Relaxed surfaces of Rb2HgH4 (Pnma)

Miller indices refer to the conventional cell with roughly a = 8.3 Å, b = 6.2 Å, c = 10.9 Å. A slab's termination, or an adsorbate's site, needn't be the most stable one. Unless it was free, the lattice is the bulk crystal's, which may come from another functional.

A (001) slab (16 H, 4 Hg and 8 Rb atoms), relaxed in r2SCAN:
28
Lattice="6.186 0 0 0 8.4328 0 0 0 25.4349" pbc="T T F"
Rb 1.546 3.837 8.052
H 3.16 1.514 8.417
H 6.119 1.514 8.417
H 4.639 4.056 8.899
H 1.546 6.558 9.046
Hg 4.639 2.264 9.069
Rb 4.639 7.251 9.061
Hg 1.546 6.19 10.806
H 4.639 1.777 10.851
Rb 1.546 1.332 11.027
H 1.546 4.425 11.119
H 0.087 6.945 11.558
H 3.006 6.945 11.558
Rb 4.639 4.405 12.015
Rb 4.639 0.189 13.42
H 0.087 2.729 13.877
H 3.006 2.729 13.877
H 1.546 0.209 14.316
Rb 1.546 5.548 14.408
Hg 1.546 1.973 14.629
H 4.639 5.993 14.584
H 1.546 2.341 16.389
Rb 4.639 3.035 16.374
Hg 4.639 6.48 16.366
H 4.639 8.273 16.536
H 3.16 5.731 17.017
H 6.119 5.731 17.017
Rb 1.546 8.053 17.383

A (010) slab (32 H, 8 Hg and 16 Rb atoms), relaxed in r2SCAN with the first 24 atoms held:
56
Lattice="8.4328 0 0 0 10.9609 0 0 0 28.1202" pbc="T T F"
H 1.626 0.81 12.514
Rb 4.358 2.027 12.514
Rb 0.142 3.453 12.514
H 5.842 4.671 12.514
Hg 6.417 6.389 12.514
Rb 2.848 6.484 12.514
H 8.198 6.5 12.514
H 3.981 9.942 12.514
Rb 7.065 9.957 12.514
Hg 2.2 10.052 12.514
H 5.743 7.174 13.984
H 1.526 9.267 13.984
H 6.907 1.694 14.136
H 2.69 3.787 14.136
Hg 6.232 0.908 15.607
Rb 1.368 1.004 15.607
H 4.451 1.019 15.607
H 0.235 4.461 15.607
Rb 5.585 4.477 15.607
Hg 2.016 4.572 15.607
H 2.591 6.29 15.607
Rb 8.291 7.508 15.607
Rb 4.075 8.934 15.607
H 6.807 10.151 15.607
H 7.027 1.602 8.062
H 2.811 3.878 8.062
Rb 1.369 1.384 9.35
Rb 5.585 4.096 9.35
Hg 6.3 0.742 9.399
Hg 2.083 4.739 9.399
H 4.496 0.83 9.538
H 0.28 4.651 9.538
H 2.575 6.479 9.558
Rb 8.342 7.532 9.622
Rb 4.125 8.91 9.622
H 6.791 9.962 9.558
H 6.902 1.568 10.952
H 2.686 3.912 10.952
H 5.794 7.113 10.975
H 1.578 9.328 10.975
H 6.855 1.633 17.145
H 2.639 3.847 17.145
H 5.747 7.049 17.168
H 1.531 9.392 17.168
Rb 4.308 2.051 18.499
Rb 0.091 3.429 18.499
H 1.642 0.999 18.563
H 5.858 4.482 18.563
H 8.153 6.31 18.582
H 3.937 10.131 18.582
Hg 6.349 6.222 18.721
Hg 2.133 10.219 18.721
Rb 2.847 6.865 18.77
Rb 7.064 9.577 18.77
H 5.622 7.083 20.059
H 1.406 9.359 20.059

A (111) slab (48 H, 12 Hg and 24 Rb atoms), relaxed in r2SCAN:
84
Lattice="10.4584 0 0 3.6589 12.0424 0 0 0 29.4849" pbc="T T F"
H 10.673 3.301 7.994
Rb 11.454 6.346 8.306
Rb 2.951 2.751 8.461
H 13.057 8.996 8.754
H 10.128 9.658 8.89
Rb 3.771 11.74 8.965
H 3.314 0.316 9.541
H 3.169 5.315 9.629
Hg 10.059 3.249 9.699
H 6.074 9.6 9.713
Hg 11.635 9.396 9.759
Rb 6.238 0.49 9.958
H 8.766 2.053 9.976
H 9.606 4.936 10.176
H 5.064 3.194 10.272
H 6.008 6.028 10.292
Hg 4.658 4.946 10.588
Rb 8.241 7.792 10.572
H 1.022 2.739 10.734
Hg 6.639 10.972 10.677
H 12.117 10.781 10.832
H 11.382 7.959 10.871
Rb 4.107 8.318 11.56
H 8.081 10.723 11.687
H 5.246 11.504 11.719
H 4.172 5.008 12.337
Rb 11.707 5.373 12.301
Rb 7.542 4.172 12.369
Rb 3.453 2.005 12.549
H 6.791 1.144 12.636
Rb 9.723 0.785 12.712
H 9.401 6.871 13.224
H 6.581 7.636 13.312
Rb 10.549 9.812 13.289
H 9.982 3.445 14.131
H 3.274 10.266 14.052
H 2.449 7.486 14.169
Hg 8.015 7.269 14.309
Hg 6.389 1.215 14.386
Rb 6.279 10.47 14.393
H 4.968 0.173 14.737
H 1.411 1.211 14.741
H 5.906 2.921 14.744
H 2.35 3.959 14.748
Hg 0.929 2.917 15.099
Rb 4.698 5.705 15.092
Hg 2.962 8.905 15.176
H 8.527 8.688 15.316
H 7.795 0.687 15.354
H 7.703 5.909 15.433
Rb 10.886 6.363 16.196
H 4.396 8.538 16.173
H 12.034 9.303 16.261
H 10.985 2.988 16.849
Rb 8.053 3.347 16.773
Rb 3.865 2.127 16.936
H 6.805 11.166 17.148
Rb 13.893 12.003 17.116
Rb 9.728 10.801 17.184
H 5.73 4.67 17.766
H 2.896 5.452 17.798
Rb 6.87 7.856 17.925
H 10.053 8.216 18.614
H 9.319 5.393 18.653
H 6.295 1.393 18.751
Hg 4.338 5.202 18.808
Rb 2.736 8.382 18.913
Hg 6.319 11.229 18.897
H 2.254 0.938 19.213
H 4.969 10.146 19.193
H 11.829 11.238 19.309
H 9.01 2.078 19.509
Rb 11.538 3.642 19.527
Hg 9.8 6.778 19.726
Hg 7.717 0.882 19.786
H 4.903 6.575 19.772
H 4.004 3.816 19.944
H 7.808 10.86 19.856
Rb 7.205 4.434 20.519
H 11.307 6.516 20.595
H 8.378 7.179 20.731
Rb 4.367 1.381 21.023
Rb 9.982 9.829 21.179
H 7.103 0.831 21.491

A (102) slab (48 H, 12 Hg and 24 Rb atoms), relaxed in r2SCAN:
84
Lattice="6.186 0 0 0 20.1143 0 0 0 29.4938" pbc="T T F"
H 4.639 1.016 8.096
Rb 4.639 17.936 8.297
H 1.546 12.184 8.577
Rb 4.639 4.004 8.652
Rb 4.639 12.579 8.831
H 1.546 9.098 8.916
H 1.546 3.827 9.262
Hg 1.546 10.717 9.571
H 3.205 15.471 9.559
H 6.074 15.471 9.559
Rb 4.639 8.509 9.669
Hg 4.639 0.712 9.842
H 0.04 6.186 10.192
H 3.053 6.186 10.192
H 3.237 19.718 10.244
H 6.042 19.718 10.244
Hg 1.546 5.212 10.368
H 0.091 10.885 10.696
H 3.002 10.885 10.696
Hg 4.639 15.482 10.659
H 4.639 2.131 10.911
Rb 1.546 17.548 10.956
Rb 1.546 1.73 11.531
H 4.639 13.972 11.637
H 4.639 16.962 11.634
Rb 1.546 13.623 11.706
H 1.546 4.711 12.131
Rb 1.546 8.238 12.286
Rb 4.639 4.862 12.498
H 4.639 8.341 12.647
Rb 4.639 11.273 13.136
Rb 4.639 19.509 13.222
H 1.546 19.17 13.334
H 1.546 16.189 13.561
H 3.161 2.247 14.027
H 6.118 2.247 14.027
H 1.546 10.798 14.029
Rb 4.639 15.591 14.343
Hg 4.639 7.879 14.407
Hg 1.546 17.746 14.464
H 3.162 6.898 14.688
H 6.117 6.898 14.688
H 0.069 13.217 14.806
H 3.024 13.217 14.806
Hg 4.639 2.369 15.03
Hg 1.546 12.236 15.087
Rb 1.546 4.523 15.151
H 4.639 9.317 15.465
H 0.068 17.867 15.467
H 3.025 17.867 15.467
H 4.639 3.925 15.933
H 4.639 0.944 16.16
Rb 1.546 0.606 16.272
Rb 1.546 8.841 16.358
H 1.546 11.773 16.847
Rb 1.546 15.252 16.996
Rb 4.639 11.876 17.207
H 4.639 15.404 17.363
Rb 4.639 6.492 17.788
H 1.546 3.152 17.86
H 1.546 6.142 17.857
Rb 4.639 18.384 17.963
Rb 4.639 2.567 18.538
H 1.546 17.983 18.583
Hg 1.546 4.633 18.835
H 3.184 9.229 18.798
H 6.095 9.229 18.798
Hg 4.639 14.903 19.126
H 0.144 0.396 19.25
H 2.949 0.396 19.25
H 3.133 13.928 19.302
H 6.146 13.928 19.302
Hg 1.546 19.403 19.652
Rb 1.546 11.605 19.825
H 0.112 4.643 19.935
H 2.981 4.643 19.935
Hg 4.639 9.398 19.923
H 4.639 16.288 20.232
H 4.639 11.017 20.578
Rb 1.546 7.536 20.662
Rb 1.546 16.111 20.842
H 4.639 7.931 20.916
Rb 1.546 2.179 21.197
H 1.546 19.099 21.398
